Relaxed point defects in GaBeSiN3 (Cc)

Each is one defect in a periodic cell, named by the atoms that it adds and removes. Nearby atoms may have rearranged, and its site needn't be the most stable one. Unless it was free, the lattice is the bulk crystal's, which may come from another functional.

One interstitial H atom (Be12Ga12HN36Si12, net moment 1 μB), relaxed in r2SCAN with the lattice free:
73
Lattice="-8.9562 0.0015 0.0046 8.9343 -0.004 9.6746 4.4659 7.7261 4.8353" pbc="T T T"
N -2.897 1.753 1.749
N -6.063 1.809 1.75
N 0.011 1.573 1.912
Be 1.507 0.806 2.432
Ga -4.454 0.895 2.423
Si -1.533 0.912 2.408
Be -2.986 3.389 2.415
Si -6.02 3.452 2.399
Ga 0.028 3.464 2.42
H -1.615 2.616 3.156
N -1.593 0.747 4.187
N 1.606 0.801 4.201
N 2.886 3.342 4.167
N -2.88 3.384 4.23
N -1.592 5.919 4.167
N 1.609 5.956 4.207
N -4.506 0.978 4.367
N -0.012 3.567 4.385
N -4.507 6.137 4.367
Ga 0.031 1.669 4.847
Si 2.932 1.698 4.815
Ga -4.467 4.261 4.85
Si -1.537 4.286 4.832
Ga 0.031 6.826 4.837
Si 2.932 6.858 4.823
Be -2.992 1.753 4.885
Be 1.5 4.347 4.868
Be -2.983 6.917 4.862
N 2.88 1.811 6.585
N 6.076 1.77 6.625
N -1.597 4.385 6.596
N 1.606 4.354 6.626
N 6.081 6.92 6.617
N 2.88 6.974 6.594
N -0.033 1.595 6.787
N 4.444 4.176 6.785
N -0.033 6.743 6.781
Si -1.551 0.872 7.237
Si 2.929 3.453 7.239
Si -1.55 6.028 7.238
Be 1.491 0.809 7.28
Ga 4.497 0.9 7.254
Be 5.966 3.386 7.278
Ga 0.029 3.48 7.256
Be 1.495 5.968 7.281
Ga 4.497 6.065 7.257
N 1.601 0.796 9.035
N 7.352 0.766 9.001
N 2.875 3.339 9.009
N 6.073 3.375 9.034
N 1.593 5.944 9.045
N 7.353 5.92 9.001
N 4.437 0.974 9.192
N -0.038 3.553 9.197
N 4.441 6.124 9.202
Si 7.401 4.275 9.643
Ga 0.023 1.668 9.661
Si 2.923 1.695 9.653
Be 5.957 1.757 9.678
Ga 4.498 4.244 9.673
Be 1.479 4.335 9.702
Ga 0.019 6.82 9.678
Si 2.922 6.834 9.661
Be 5.961 6.914 9.697
N 7.345 4.399 11.404
N 2.869 6.952 11.431
N 10.541 4.344 11.461
N 6.066 6.927 11.459
N 4.432 4.171 11.619
N 8.913 6.746 11.617
Si 7.395 6.029 12.068
Be 10.434 5.956 12.12
Ga 4.491 6.054 12.098
